Relaxed structures from a DFT study of the aqueous cleavage of the Si-O bond of SiF3-OB(OH)3⁻ (a cluster model of borosilicate glass) by OH⁻; 3 further explicit waters

They can include metastable forms and fragments. Learned potentials proposed many of the starting structures.

The reactants' complex (1 B, 3 F, 10 H, 8 O and 1 Si atoms, charge -2, singlet), relaxed in B3LYP-D4 in a continuum of water:
23
pbc="F F F"
O 1.151 0.642 -1.071
B 0.671 -0.672 -1.428
O 1.731 -1.496 -1.995
O -0.445 -0.59 -2.376
O 0.181 -1.376 -0.133
Si -1.057 -1.859 0.672
F -0.705 -3.112 1.602
F -2.301 -2.349 -0.202
F -1.67 -0.794 1.693
O 2.712 0.521 1.215
O -0.581 2.109 0.367
O 0.437 1.379 2.614
O -2.418 0.945 -1.131
H 0.475 1.193 -0.576
H 2.471 -1.573 -1.376
H -0.724 -1.47 -2.665
H 2.256 0.52 0.338
H -0.472 3.057 0.203
H 0.007 1.697 1.732
H -0.112 0.634 2.898
H 1.984 0.785 1.823
H -1.824 0.368 -1.659
H -1.768 1.441 -0.542

The products' complex (1 B, 3 F, 10 H, 8 O and 1 Si atoms, charge -2, singlet), relaxed in B3LYP-D4 in a continuum of water:
23
pbc="F F F"
O 1.587 -0.125 0.6
B 1.111 0.916 1.529
O 2.217 1.841 1.816
O 0.637 0.357 2.822
O -0.052 1.586 0.893
Si -1.64 -0.77 -1.727
F -0.667 -1.428 -0.439
F -2.775 -1.899 -1.34
F -2.633 -0.256 -3.015
O 1.928 0.374 -2.103
O -1.36 -1.447 2.286
O -0.402 -1.188 -2.78
O -1.718 0.716 -1.022
H 0.841 -0.689 0.329
H 2.598 2.173 0.991
H 1.366 -0.068 3.294
H 1.173 -0.17 -2.408
H -0.649 -0.805 2.536
H -0.478 2.201 1.507
H -0.614 -0.996 -3.706
H 1.885 0.289 -1.12
H -1.246 -1.534 1.322
H -1.109 0.922 -0.265

An intermediate (1 B, 3 F, 10 H, 8 O and 1 Si atoms, charge -2, singlet), relaxed in B3LYP-D4 in a continuum of water:
23
pbc="F F F"
O -1.149 -1.683 1.071
B -0.002 -1.69 0.122
O -0.574 -1.583 -1.252
O 0.817 -2.915 0.245
O 0.834 -0.55 0.493
Si 1.861 0.444 -0.281
F 3.484 0.184 -0.133
F 1.902 -0.455 -1.742
F 1.988 1.471 1.127
O 1.307 1.764 -1.172
O -1.409 0.974 -1.714
O -0.379 2.272 2.337
O -2.289 0.789 0.959
H -1.774 -2.389 0.856
H 0.171 -1.538 -1.871
H 0.319 -3.686 -0.06
H -1.07 1.755 1.86
H -0.533 1.402 -1.632
H -1.191 0.013 -1.587
H 0.462 1.974 1.939
H 1.228 2.57 -0.642
H -1.924 -0.13 1.052
H -2.079 1.006 0.023

An intermediate (1 B, 3 F, 10 H, 8 O and 1 Si atoms, charge -2, singlet), relaxed in B3LYP-D4 in a continuum of water:
23
pbc="F F F"
O 1.907 -0.467 -0.685
B 1.379 0.548 -1.554
O 0.444 -0.024 -2.531
O 2.392 1.313 -2.267
O 0.606 1.561 -0.629
Si -0.67 1.23 0.768
F -1.894 1.192 1.952
F -0.264 2.746 1.264
F -1.816 1.241 -0.41
O 0.375 -0.634 3.783
O -1.332 -2.053 -1.977
O 0.093 -0.098 1.206
O -1.146 -2.387 0.803
H 1.314 -0.495 0.112
H 0.092 0.649 -3.13
H 3.049 1.661 -1.649
H -1.295 -2.193 -1.004
H -0.7 -1.314 -2.147
H 0.24 -0.415 2.813
H -0.7 -1.505 0.992
H -0.516 -0.623 4.162
H -2.012 -2.326 1.23
H 0.455 2.394 -1.1

An intermediate (1 B, 3 F, 10 H, 8 O and 1 Si atoms, charge -2, singlet), relaxed in B3LYP-D4 in a continuum of water:
23
pbc="F F F"
O -0.962 -1.472 -1.499
B -0.122 -1.456 -0.301
O -0.398 -2.644 0.494
O 1.286 -1.317 -0.697
O -0.44 -0.2 0.521
Si -0.342 0.116 2.299
F 0.887 -0.971 2.403
F -0.251 0.329 3.979
F -1.844 -0.521 2.478
O -0.474 0.807 -2.995
O -0.272 2.048 -0.561
O -0.108 1.726 2.056
O 2.338 1.242 -0.84
H -1.891 -1.616 -1.274
H 0.191 -2.679 1.26
H 1.533 -1.998 -1.337
H -0.678 -0.069 -2.597
H -1.077 2.578 -0.651
H -0.444 0.692 -0.042
H -0.112 2.012 1.094
H 1.486 1.731 -0.792
H -0.346 1.358 -2.179
H 2.04 0.303 -0.82

An intermediate (1 B, 3 F, 10 H, 8 O and 1 Si atoms, charge -2, singlet), relaxed in B3LYP-D4 in a continuum of water:
23
pbc="F F F"
O -1.108 -1.745 0.17
B -0.498 -1.145 -1.067
O 0.842 -1.775 -1.232
O -1.28 -1.472 -2.273
O -0.445 0.295 -0.86
Si 0.395 1.281 0.271
F 1.092 2.164 1.564
F 1.024 2.351 -0.886
F -1.003 2.256 0.46
O 2.072 -0.689 2.773
O -2.349 1.621 -2.163
O -0.408 0.149 1.758
O 1.814 0.255 0.32
H -0.903 -2.687 0.249
H 1.16 -1.632 -2.135
H -2.118 -0.99 -2.274
H 0.31 -0.143 2.361
H -1.626 1.14 -1.662
H -0.727 -0.691 1.295
H 2.538 -0.043 3.325
H 2.125 -0.325 1.839
H -2.583 2.352 -1.574
H 1.677 -0.527 -0.257

An intermediate (1 B, 3 F, 10 H, 8 O and 1 Si atoms, charge -2, singlet), relaxed in B3LYP-D4 in a continuum of water:
23
pbc="F F F"
O 2.889 0.277 0.43
B 1.67 0.628 -0.283
O 0.871 1.682 0.351
O 1.952 1.039 -1.643
O 0.788 -0.665 -0.312
Si -0.108 -1.563 1.151
F 1.345 -1.318 2.024
F 0.544 -3.012 0.506
F -0.778 -2.453 2.444
O -1.032 2.555 -1.323
O -2.513 0.181 -1.604
O -0.681 -0.029 1.765
O -1.519 -1.709 0.128
H 2.648 -0.279 1.19
H 0.278 1.238 1.002
H 2.635 0.475 -2.031
H -0.301 2.273 -0.701
H -2.141 -0.473 -0.964
H -1.601 0.129 1.517
H -1.541 3.214 -0.829
H 0.17 -0.613 -1.056
H -1.988 1.002 -1.477
H -1.585 -2.581 -0.284
